Relaxed surfaces of Ga2SnTe (I-42d)

Miller indices refer to the conventional cell with roughly a = 6.3 Å, c = 12.7 Å. A slab's termination, or an adsorbate's site, needn't be the most stable one. Unless it was free, the lattice is the bulk crystal's, which may come from another functional.

A (112) slab (12 Ga, 6 Sn and 6 Te atoms), relaxed in r2SCAN+rVV10 with the first 8 atoms held:
24
Lattice="7.5874 0 0 0 8.7121 0 0 0 22.3693" pbc="T T F"
Ga 5.153 4.277 10.707
Ga 1.359 6.613 10.707
Ga 5.063 0.079 10.836
Ga 1.269 2.099 10.836
Sn 2.586 0 11.663
Sn 6.379 2.178 11.663
Te 2.586 4.356 11.663
Te 6.379 6.534 11.663
Ga 0.181 0.212 6.584
Ga 3.975 1.966 6.584
Sn 5.218 4.056 8.04
Ga 0.212 4.51 7.954
Ga 4.006 6.38 7.954
Sn 1.424 6.835 8.04
Te 1.57 2.19 8.199
Te 5.363 8.7 8.199
Ga 2.43 0.164 14.321
Ga 6.224 2.014 14.321
Ga 2.597 4.363 14.388
Ga 6.391 6.527 14.388
Sn 7.58 4.199 14.755
Sn 3.786 6.691 14.755
Te 3.786 2.191 15.433
Te 7.58 8.699 15.433

A (111) slab (20 Ga, 10 Sn and 10 Te atoms), relaxed in r2SCAN+rVV10 with the first 16 atoms held:
40
Lattice="8.7121 0 0 -4.356 13.1663 0 0 0 24.1172" pbc="T T F"
Ga 0.079 0.771 10.223
Ga 4.277 0.719 10.372
Sn 2.178 2.211 10.811
Te 6.534 2.211 10.811
Ga 2.099 10.285 11.251
Ga -2.099 10.233 11.399
Sn 0 11.725 11.839
Te 4.356 11.725 11.839
Ga 4.435 6.634 12.278
Ga -0.079 6.582 12.427
Sn -2.178 8.073 12.867
Te 2.178 8.073 12.867
Ga 2.099 2.982 13.306
Ga 6.613 2.93 13.455
Sn 0 4.421 13.894
Te 4.356 4.421 13.894
Sn -0.126 0.695 7.511
Ga -0.079 7.861 7.571
Te 4.413 0.151 7.757
Ga 2.438 11.955 7.958
Ga -2.421 12.233 7.99
Ga 6.782 4.158 8.632
Sn 1.919 9.504 8.706
Te -2.168 9.633 8.764
Ga 4.193 8.258 8.933
Sn 4.714 5.801 9.724
Ga 2.356 4.648 9.825
Te 0.028 5.962 9.8
Ga -0.272 12.349 14.408
Ga 4.324 12.576 14.44
Sn 6.3 0.565 14.49
Te 2.107 0.859 15.094
Ga -2.028 8.832 15.408
Sn 4.428 10.134 15.425
Ga 2.154 8.748 15.551
Ga 0.223 5.743 16.114
Ga 4.17 5.972 16.118
Te 0.014 10.345 16.156
Te -2.124 6.716 17.047
Sn 2.121 6.913 17.547
